Relaxed point defects in SnO (P4/nmm)

Each is one defect in a periodic cell, named by the atoms that it adds and removes. Nearby atoms may have rearranged, and its site needn't be the most stable one. Unless it was free, the lattice is the bulk crystal's, which may come from another functional.

One O vacancy (O31Sn32), relaxed in r2SCAN+rVV10:
63
Lattice="-7.5882 -7.5882 0 0 7.5882 9.5349 -15.1764 15.1764 19.0698" pbc="T T T"
Sn -4.743 -0.922 3.609
Sn -0.901 2.845 3.616
O -6.673 -0.924 4.73
O -2.813 2.822 4.73
O -8.537 -2.846 4.767
O -4.743 0.949 4.796
Sn -6.676 0.949 5.897
Sn -2.846 4.695 5.919
Sn -8.544 2.838 8.392
Sn -4.743 2.799 8.396
Sn -4.743 6.636 8.385
Sn -0.955 6.647 8.392
O -12.331 0.949 9.535
O -10.439 2.841 9.535
O -6.647 2.852 9.535
O -8.537 4.743 9.535
O -4.743 4.732 9.513
O -6.635 6.645 9.535
O -2.85 6.645 9.535
O -8.526 0.949 9.557
Sn -14.231 0.949 10.685
Sn -10.431 0.949 10.685
Sn -10.441 4.736 10.678
Sn -6.632 4.75 10.678
Sn -4.743 10.407 13.144
Sn -12.331 6.603 13.173
Sn -8.584 6.64 13.151
Sn -8.584 10.434 13.151
O -16.125 4.743 14.302
O -12.331 4.688 14.307
O -14.204 6.607 14.34
O -10.458 6.607 14.34
O -12.331 8.537 14.274
O -8.592 8.537 14.298
O -6.673 10.41 14.265
O -10.458 10.467 14.34
Sn -18.022 4.79 15.454
Sn -14.201 8.537 15.461
Sn -10.461 8.537 15.461
Sn -6.639 12.283 15.454
Sn -19.919 6.686 17.931
Sn -16.118 10.426 17.927
Sn -12.331 10.437 17.92
Sn -8.53 14.235 17.927
O -12.331 12.342 19.048
O -16.136 8.537 19.092
O -18.015 10.441 19.07
O -14.223 10.429 19.07
O -16.125 12.331 19.07
O -14.235 14.221 19.07
O -10.427 14.221 19.07
Sn -21.77 8.537 20.208
Sn -18.069 8.537 20.208
Sn -18.029 12.338 20.213
Sn -14.22 12.324 20.213
Sn -16.078 14.228 22.686
Sn -12.331 18.058 22.708
O -19.919 12.386 23.842
O -17.989 14.252 23.8
O -16.07 16.125 23.833
O -14.204 18.055 23.874
Sn -21.816 12.378 24.989
Sn -17.986 16.125 24.966
